Relaxed point defects in Ca3Pt3Ga (Cmcm)

Each is one defect in a periodic cell, named by the atoms that it adds and removes. Nearby atoms may have rearranged, and its site needn't be the most stable one. Unless it was free, the lattice is the bulk crystal's, which may come from another functional.

One interstitial H atom (Ca18Ga6HPt18), relaxed in r2SCAN with the lattice free:
43
Lattice="0 0.0172 -13.9255 6.2795 -5.289 13.9319 -6.2795 -5.289 13.9319" pbc="T T T"
Ga -0.015 -0.007 -6.97
Ca -0.001 -3.021 -5.484
Pt -2.098 -2.188 -3.486
Pt 2.092 -2.218 -3.488
Ca 0.005 -0.05 -3.489
Ca 0.004 -3.028 -1.485
Ga 0.004 -0.011 -0.008
Pt -4.187 -4.499 1.247
Pt -0.005 -4.439 1.173
Pt 4.189 -4.439 1.173
Ca -2.091 -2.241 1.458
Ca 2.092 -2.229 1.461
Ca 2.092 -5.134 3.441
Ca -2.102 -5.23 3.478
Pt -0.015 -3.073 3.477
Ca -2.092 -2.265 5.493
Ca 2.092 -2.248 5.49
Pt -4.187 -4.562 5.742
Pt -0.005 -4.44 5.783
Pt 4.189 -4.44 5.783
Ga -2.08 -5.296 6.962
Ga 2.092 -5.251 6.978
Pt 0.012 -6.115 8.145
Pt 4.172 -6.115 8.145
Pt -4.187 -6.076 8.175
Ca -2.094 -8.31 8.448
Ca 2.092 -8.327 8.443
Pt 0.003 -7.477 10.446
Ca 2.092 -5.35 10.447
Ca -2.1 -5.339 10.442
Ca -2.099 -8.317 12.447
Ca 2.092 -8.33 12.463
Pt -4.187 -6.092 12.725
Pt -0.002 -6.119 12.744
Pt 4.186 -6.119 12.744
Ga -2.099 -5.3 13.924
Ga 2.092 -5.288 13.922
Ca -0.004 -7.53 15.39
Pt 2.092 -8.291 17.349
Ca 0.007 -10.519 17.41
Pt -2.08 -8.362 17.409
H 2.092 -7.116 18.513
Ca -0.003 -7.554 19.425

One interstitial F atom (Ca30FGa10Pt30), relaxed in r2SCAN with the lattice free:
71
Lattice="0 10.5111 0 -10.4636 -5.2556 0 0 0 13.9921" pbc="T T T"
Ga -8.378 0.016 0.029
Ga -4.181 0.033 0.009
Ga -0.008 0.033 0.004
Ga -6.286 5.288 0.004
Ga -2.112 5.288 0.009
Pt -6.28 0.852 1.211
Pt -2.099 0.85 1.205
Pt -8.378 6.101 1.174
Pt -4.194 6.106 1.205
Pt -0.013 6.108 1.211
Ca -6.29 -2.216 1.485
Ca -8.378 3.033 1.497
Ca -0.003 3.039 1.485
Ca -4.187 3.054 1.489
Ca -2.106 8.309 1.489
Pt -8.378 -3.065 3.503
Ca -8.378 0.081 3.503
Ca -4.188 0.087 3.503
Ca -0.012 0.083 3.503
Pt -6.276 2.222 3.503
Pt -2.1 2.229 3.503
Ca -6.281 5.338 3.503
Ca -2.105 5.342 3.503
Pt -4.194 7.484 3.503
Pt -0.018 7.477 3.503
Ca -6.29 -2.216 5.521
Ca -8.378 3.033 5.509
Ca -0.003 3.039 5.521
Ca -4.187 3.054 5.517
Ca -2.106 8.309 5.517
Pt -6.28 0.852 5.795
Pt -2.099 0.85 5.801
Pt -8.378 6.101 5.832
Pt -4.194 6.106 5.801
Pt -0.013 6.108 5.795
Ga -8.378 0.016 6.977
Ga -4.181 0.033 6.997
Ga -0.008 0.033 7.002
Ga -6.286 5.288 7.002
Ga -2.112 5.288 6.997
Pt -6.286 -0.783 8.149
Pt -8.378 4.329 8.107
Pt -0.008 4.472 8.149
Pt -2.085 -0.777 8.194
Pt -4.208 4.479 8.194
Ca -8.378 -2.987 8.54
Ca -6.263 2.253 8.468
Ca -2.111 2.279 8.48
Ca -4.183 7.534 8.48
Ca -0.03 7.508 8.468
F -8.378 -4.139 10.499
Pt -6.169 -1.988 10.499
Ca -8.378 0.006 10.499
Ca -4.149 0.003 10.499
Pt -8.378 3.023 10.499
Pt -4.209 3.122 10.499
Pt -0.124 3.268 10.499
Ca -10.378 5.232 10.499
Ca -6.379 5.232 10.499
Ca -2.144 5.259 10.499
Pt -2.084 8.378 10.499
Ca -8.378 -2.987 12.458
Ca -6.263 2.253 12.53
Ca -2.111 2.279 12.518
Ca -4.183 7.534 12.518
Ca -0.03 7.508 12.53
Pt -6.286 -0.783 12.849
Pt -2.085 -0.777 12.804
Pt -4.208 4.479 12.804
Pt -0.008 4.472 12.849
Pt -8.378 4.329 12.891

One interstitial He atom (Ca30Ga10HePt30), relaxed in r2SCAN with the lattice free:
71
Lattice="0 10.4834 0.0001 -10.4751 -5.2417 0 0 0.0001 13.9878" pbc="T T T"
Pt -6.285 0.866 1.147
Pt -2.095 0.828 1.183
Pt -8.38 6.065 1.171
Pt -4.19 6.065 1.171
Pt 0 6.07 1.183
Ca -6.285 -2.256 1.421
Ca -10.472 -2.222 1.466
Ca -8.386 3.024 1.469
Ca -4.184 3.024 1.469
Ca -2.098 8.261 1.466
Pt -8.411 -3.094 3.489
He -6.285 -1.008 3.488
Ca -8.441 0.096 3.49
Ca -4.129 0.096 3.49
Ca -0.005 0.062 3.489
Pt -6.285 2.183 3.489
Pt -2.086 2.204 3.49
Ca -6.285 5.297 3.489
Ca -2.09 5.304 3.489
Pt -4.159 7.389 3.489
Pt -0.009 7.446 3.49
Ca -10.472 -2.222 5.513
Ca -8.386 3.024 5.51
Ca -4.184 3.024 5.51
Ca -2.098 8.261 5.513
Ca -6.285 -2.255 5.558
Pt -2.095 0.828 5.796
Pt -6.285 0.865 5.832
Pt -8.38 6.065 5.808
Pt -4.19 6.065 5.808
Pt 0 6.07 5.796
Ga -8.382 0.003 6.982
Ga -4.189 0.003 6.982
Ga -0.001 0.009 6.991
Ga -6.285 5.25 6.999
Ga -2.094 5.25 6.991
Pt -6.285 -0.818 8.175
Pt -2.093 -0.812 8.179
Pt -8.381 4.425 8.181
Pt -4.189 4.425 8.181
Pt -0.002 4.43 8.179
Ca -8.386 -3.007 8.477
Ca -6.285 2.237 8.475
Ca -2.095 2.234 8.47
Ca -4.184 7.476 8.478
Ca 0 7.476 8.47
Pt -6.285 -2.175 10.484
Ca -8.383 -0.049 10.483
Ca -4.187 -0.049 10.483
Pt -8.382 3.067 10.483
Pt -4.188 3.067 10.483
Pt -0.004 3.061 10.483
Ca -6.285 5.195 10.483
Ca -2.09 5.192 10.483
Pt -2.091 8.303 10.483
Ca -0.005 10.433 10.483
Ca -8.386 -3.007 12.489
Ca -6.285 2.237 12.492
Ca -2.095 2.234 12.497
Ca -4.184 7.476 12.489
Ca 0 7.476 12.497
Pt -6.285 -0.817 12.792
Pt -2.093 -0.812 12.787
Pt -8.382 4.425 12.786
Pt -4.189 4.425 12.786
Pt -0.002 4.43 12.787
Ga -8.382 0.002 13.985
Ga -4.189 0.002 13.985
Ga -0.001 0.009 13.976
Ga -6.285 5.25 13.967
Ga -2.094 5.25 13.976

One interstitial O atom (Ca30Ga10OPt30), relaxed in r2SCAN with the lattice free:
71
Lattice="0 10.525 0 -10.4564 -5.2625 0 0 0 13.9922" pbc="T T T"
Ga -6.272 5.222 0.008
Pt -10.448 0.796 1.19
Pt -6.272 0.773 1.162
Pt -2.096 0.796 1.19
Pt -8.37 6.059 1.199
Pt -4.173 6.059 1.199
Ca -6.272 -2.29 1.48
Ca -8.351 2.982 1.46
Ca -4.193 2.982 1.46
Ca -0.008 3 1.472
Ca -2.08 8.263 1.472
Pt -8.378 -3.091 3.487
Ca -8.363 0.023 3.487
Ca -4.181 0.023 3.487
Ca -0.001 0.03 3.487
Pt -6.272 2.133 3.487
Pt -10.449 2.176 3.487
Pt -2.095 2.176 3.487
Ca -6.272 5.287 3.487
Ca -2.087 5.293 3.487
Pt -4.166 7.434 3.487
Ca -6.272 -2.29 5.493
Ca -8.351 2.982 5.513
Ca -4.193 2.982 5.513
Ca -0.008 3 5.501
Ca -2.08 8.263 5.501
Pt -10.448 0.796 5.783
Pt -6.272 0.773 5.811
Pt -2.096 0.796 5.783
Pt -8.37 6.059 5.774
Pt -4.173 6.059 5.774
Ga -8.36 -0.036 6.977
Ga -4.183 -0.036 6.977
Ga -6.272 5.222 6.965
Ga -2.072 5.243 6.983
Ga -0.015 10.506 6.983
Pt -6.272 -1.016 8.077
Pt -8.369 4.431 8.124
Pt -4.175 4.431 8.124
Pt -10.434 -0.834 8.173
Pt -2.11 -0.834 8.173
Ca -8.387 -3.064 8.456
Ca -2.077 2.232 8.474
Ca -4.156 7.461 8.456
Ca -0.011 7.494 8.474
Ca -6.272 2.185 8.591
Pt -6.272 -2.331 10.483
Pt -10.43 -2.174 10.483
Ca -8.164 -0.034 10.483
Ca -4.38 -0.034 10.483
O -6.272 1.092 10.483
Pt -8.507 3.261 10.483
Pt -4.037 3.261 10.483
Ca -6.272 5.208 10.483
Ca -2.031 5.222 10.483
Pt -2.114 8.351 10.483
Ca -0.057 10.485 10.483
Ca -6.272 2.185 12.374
Ca -8.387 -3.064 12.509
Ca -2.077 2.232 12.491
Ca -4.156 7.461 12.509
Ca -0.011 7.494 12.491
Pt -10.434 -0.834 12.792
Pt -2.11 -0.834 12.792
Pt -8.369 4.431 12.841
Pt -4.175 4.431 12.841
Pt -6.272 -1.016 12.888
Ga -8.36 -0.036 13.988
Ga -4.183 -0.036 13.988
Ga -2.072 5.243 13.982
Ga -0.015 10.506 13.982

One interstitial Cl atom (Ca30ClGa10Pt30), relaxed in r2SCAN with the lattice free:
71
Lattice="0 10.5657 0 -10.4846 -5.2829 0 0 0 14.0354" pbc="T T T"
Ga -4.161 0.016 0.01
Ga -10.465 5.272 0.007
Ga -6.283 5.272 0.007
Ga -2.102 5.299 0.01
Ga -8.374 0.032 0.053
Pt -6.259 0.837 1.222
Pt -2.072 0.813 1.202
Pt -8.374 6.095 1.194
Pt -4.192 6.096 1.202
Pt -0.004 6.12 1.222
Ca -6.251 -2.244 1.527
Ca -8.374 3.017 1.492
Ca -4.168 3.036 1.491
Ca -0.012 3.039 1.527
Ca -2.096 8.319 1.491
Ca -10.479 -5.238 3.506
Pt -8.374 -3.109 3.506
Ca -8.374 0.068 3.506
Ca -4.162 0.067 3.506
Pt -6.259 2.211 3.506
Pt -2.087 2.201 3.506
Ca -6.269 5.328 3.506
Ca -2.102 5.35 3.506
Pt -4.176 7.484 3.506
Pt -0.005 7.494 3.506
Ca -6.251 -2.244 5.484
Ca -8.374 3.017 5.519
Ca -4.168 3.036 5.52
Ca -0.012 3.039 5.484
Ca -2.096 8.319 5.52
Pt -6.259 0.837 5.789
Pt -2.072 0.813 5.809
Pt -8.374 6.095 5.817
Pt -4.192 6.096 5.809
Pt -0.004 6.12 5.789
Ga -8.374 0.032 6.958
Ga -4.161 0.016 7.001
Ga -10.465 5.272 7.004
Ga -6.283 5.272 7.004
Ga -2.102 5.299 7.001
Pt -10.474 -0.798 8.135
Pt -6.274 -0.798 8.135
Pt -8.374 4.295 8.108
Pt -2.072 -0.82 8.199
Pt -4.192 4.462 8.199
Ca -8.374 -2.883 8.275
Ca -6.252 2.225 8.474
Ca -2.075 2.276 8.485
Ca -0.012 7.508 8.474
Ca -4.189 7.558 8.485
Cl -8.374 -4.116 10.523
Pt -6.15 -1.956 10.523
Ca -8.374 -0.025 10.523
Ca -4.124 -0.034 10.523
Pt -8.374 3.031 10.523
Pt -4.155 3.05 10.523
Pt -0.113 3.327 10.523
Ca -6.147 5.098 10.523
Ca -2.14 5.249 10.523
Pt -2.109 8.333 10.523
Ca -0.117 10.381 10.523
Ca -6.252 2.225 12.573
Ca -2.075 2.276 12.562
Ca -0.012 7.508 12.573
Ca -4.189 7.558 12.562
Ca -8.374 -2.883 12.772
Pt -2.072 -0.82 12.847
Pt -4.192 4.463 12.847
Pt -10.474 -0.798 12.912
Pt -6.274 -0.798 12.912
Pt -8.374 4.295 12.938

One interstitial N atom (Ca30Ga10NPt30), relaxed in r2SCAN with the lattice free:
71
Lattice="0 10.5267 -0.0035 -10.4722 -5.2633 0.0017 0 -0.0042 13.908" pbc="T T T"
Ga -8.39 -0.006 0.038
Ga -4.172 -0.006 0.038
Ga -2.073 5.242 0.069
Ga -0.016 10.505 0.067
Pt -10.466 0.813 1.236
Pt -6.281 0.813 1.232
Pt -2.096 0.813 1.236
Pt -8.365 6.063 1.204
Pt -4.197 6.063 1.204
Ca -6.281 -2.252 1.436
Ca -10.455 -2.252 1.522
Ca -8.355 3.032 1.501
Ca -4.207 3.032 1.501
Ca -2.106 8.275 1.519
Ca -10.466 -5.207 3.522
Pt -8.357 -3.074 3.498
Ca -8.365 0.052 3.504
Ca -4.197 0.052 3.504
Pt -10.465 2.21 3.514
Pt -6.281 2.191 3.524
Pt -2.097 2.21 3.514
Ca -6.281 5.328 3.484
Ca -2.096 5.32 3.519
Pt -4.205 7.453 3.495
Ca -10.465 -2.239 5.512
Ca -6.281 -2.228 5.523
Ca -8.364 3.024 5.51
Ca -4.198 3.024 5.51
Ca -2.097 8.287 5.508
Pt -10.465 0.819 5.798
Pt -6.281 0.803 5.815
Pt -2.097 0.819 5.798
Pt -8.373 6.097 5.806
Pt -4.189 6.097 5.806
Ga -10.47 -5.262 6.988
Ga -8.367 0.004 7.005
Ga -4.195 0.004 7.005
Ga -6.281 5.283 7.009
Ga -2.092 5.265 6.984
Pt -10.471 -0.829 8.163
Pt -2.091 -0.829 8.163
Pt -8.382 4.432 8.164
Pt -4.18 4.432 8.164
Pt -6.281 -0.795 8.255
Ca -8.366 -3.024 8.469
Ca -10.471 2.225 8.456
Ca -6.281 2.225 8.464
Ca -2.091 2.225 8.456
Ca -4.196 7.503 8.465
Pt -6.281 -2.262 10.469
Ca -8.356 -0.07 10.465
Ca -4.206 -0.07 10.465
Pt -8.397 3.035 10.455
Pt -4.165 3.035 10.455
Pt -0.002 3.052 10.452
Ca -6.281 5.152 10.457
Ca -2.089 5.181 10.462
Pt -2.088 8.315 10.45
Ca 0 10.444 10.46
N -6.281 6.793 12.061
Ca -8.412 -3.049 12.49
Ca -6.281 2.244 12.475
Ca -2.075 2.201 12.475
Ca -4.15 7.477 12.487
Ca -0.014 7.465 12.473
Pt -6.281 -0.658 12.714
Pt -2.08 -0.841 12.754
Pt -8.464 4.335 12.79
Pt -4.098 4.335 12.79
Pt -0.009 4.422 12.752
Ga -6.281 5.504 13.586

One interstitial B atom (BCa30Ga10Pt30), relaxed in r2SCAN with the lattice free:
71
Lattice="0 10.6424 -0.0001 -10.4971 -5.3212 0 0 0.0001 13.8349" pbc="T T T"
Ga -8.389 -0.01 0.04
Ga -4.204 -0.01 0.04
Ga -6.296 5.32 0.027
Pt -2.079 0.799 1.174
Pt -0.016 6.12 1.174
Pt -8.418 6.157 1.156
Pt -4.175 6.157 1.156
Ca -0.036 2.995 1.41
Ca -2.059 8.316 1.41
Ca -6.296 -2.292 1.516
Pt -6.296 0.58 1.453
Ca -8.394 3.018 1.5
Ca -4.198 3.018 1.5
Ca -10.479 -5.294 3.472
Pt -8.484 -3.141 3.472
Ca -8.709 -0.133 3.472
Ca -3.884 -0.133 3.472
B -6.296 0.836 3.472
Pt -2.054 2.209 3.472
Pt -6.296 2.83 3.472
Ca -2.114 5.348 3.472
Ca -6.296 5.583 3.472
Pt -4.109 7.502 3.472
Pt -0.041 7.53 3.472
Ca -6.296 -2.292 5.427
Ca -8.394 3.018 5.443
Ca -4.198 3.018 5.443
Pt -6.296 0.58 5.491
Ca -0.036 2.995 5.534
Ca -2.059 8.316 5.534
Pt -2.079 0.799 5.77
Pt -0.016 6.12 5.77
Pt -8.418 6.157 5.788
Pt -4.175 6.157 5.788
Ga -8.389 -0.01 6.903
Ga -4.204 -0.01 6.903
Ga -6.296 5.32 6.916
Ga -10.489 5.277 6.958
Ga -2.104 5.277 6.958
Pt -10.483 -0.843 8.119
Pt -6.296 -0.774 8.089
Pt -2.11 -0.843 8.119
Pt -8.375 4.453 8.095
Pt -4.218 4.453 8.095
Ca -8.375 -3.06 8.403
Ca -10.484 2.243 8.416
Ca -6.296 2.235 8.387
Ca -2.109 2.243 8.416
Ca -4.218 7.582 8.403
Pt -10.489 -2.249 10.389
Pt -6.296 -2.2 10.389
Ca -8.385 -0.068 10.389
Ca -4.208 -0.068 10.389
Pt -8.38 3.09 10.389
Pt -4.213 3.09 10.389
Ca -10.493 5.239 10.389
Ca -6.296 5.235 10.389
Ca -2.1 5.239 10.389
Pt -2.103 8.393 10.389
Ca -8.375 -3.06 12.375
Ca -10.484 2.243 12.362
Ca -6.296 2.235 12.392
Ca -2.109 2.243 12.362
Ca -4.218 7.582 12.375
Pt -10.483 -0.843 12.659
Pt -6.296 -0.774 12.689
Pt -2.11 -0.843 12.659
Pt -8.375 4.453 12.683
Pt -4.218 4.453 12.683
Ga -10.489 5.277 13.821
Ga -2.104 5.277 13.821

One interstitial C atom (CCa30Ga10Pt30), relaxed in r2SCAN with the lattice free:
71
Lattice="0 10.4643 -0.0237 -10.4932 -5.2321 0.0118 0 -0.0315 13.9871" pbc="T T T"
Ga -2.078 5.181 0.068
Ga -0.017 10.414 0.057
Pt -6.294 0.838 1.127
Pt -10.463 0.808 1.203
Pt -2.125 0.808 1.203
Pt -8.398 6.03 1.186
Pt -4.19 6.03 1.186
Ca -6.294 -2.26 1.516
Ca -8.367 3.026 1.455
Ca -4.221 3.026 1.455
Ca -0.003 3.001 1.519
Ca -2.092 8.234 1.507
Ca -10.492 -5.183 3.522
Pt -8.387 -3.059 3.514
Ca -8.384 0.059 3.485
Ca -4.204 0.059 3.485
Pt -10.481 2.189 3.491
Pt -6.294 2.18 3.466
Pt -2.107 2.19 3.491
Ca -6.294 5.277 3.474
Ca -2.097 5.282 3.498
Pt -4.201 7.406 3.49
Ca -10.489 -2.233 5.514
Ca -6.294 -2.217 5.528
Ca -8.385 3.006 5.499
Ca -4.203 3.006 5.499
Ca -2.099 8.231 5.491
Pt -10.488 0.813 5.786
Pt -6.294 0.826 5.774
Pt -2.1 0.813 5.786
Pt -8.383 6.043 5.795
Pt -4.205 6.043 5.795
Ga -10.484 -5.238 6.999
Ga -8.378 -0.001 6.985
Ga -4.21 -0.001 6.985
Ga -6.294 5.223 6.992
Ga -2.104 5.226 6.976
Pt -10.491 -0.822 8.155
Pt -6.294 -0.791 8.208
Pt -2.097 -0.822 8.155
Pt -8.39 4.402 8.179
Pt -4.198 4.402 8.179
Ca -8.397 -3.015 8.478
Ca -10.475 2.201 8.46
Ca -6.294 2.215 8.476
Ca -2.113 2.201 8.46
Ca -4.191 7.45 8.454
Pt -6.294 -2.3 10.419
Pt -0.042 3.046 10.446
Ca -2.084 5.138 10.447
Pt -2.053 8.278 10.435
Ca -0.01 10.37 10.435
Ca -8.367 -0.108 10.499
Ca -4.222 -0.108 10.499
Pt -8.391 3.024 10.481
Pt -4.197 3.024 10.481
Ca -6.294 5.199 10.538
C -6.294 -3.041 12.28
Ca -10.471 2.189 12.491
Ca -6.294 2.246 12.505
Ca -2.117 2.189 12.491
Ca -3.9 7.367 12.545
Ca -8.688 -3.097 12.569
Pt -2.068 -0.821 12.795
Pt -8.428 4.38 12.798
Pt -4.16 4.38 12.798
Pt -0.027 4.411 12.783
Pt -6.294 -1.033 12.936
Ga -6.294 5.647 13.621
Ga -8.389 -0.014 13.932
Ga -4.199 -0.014 13.932
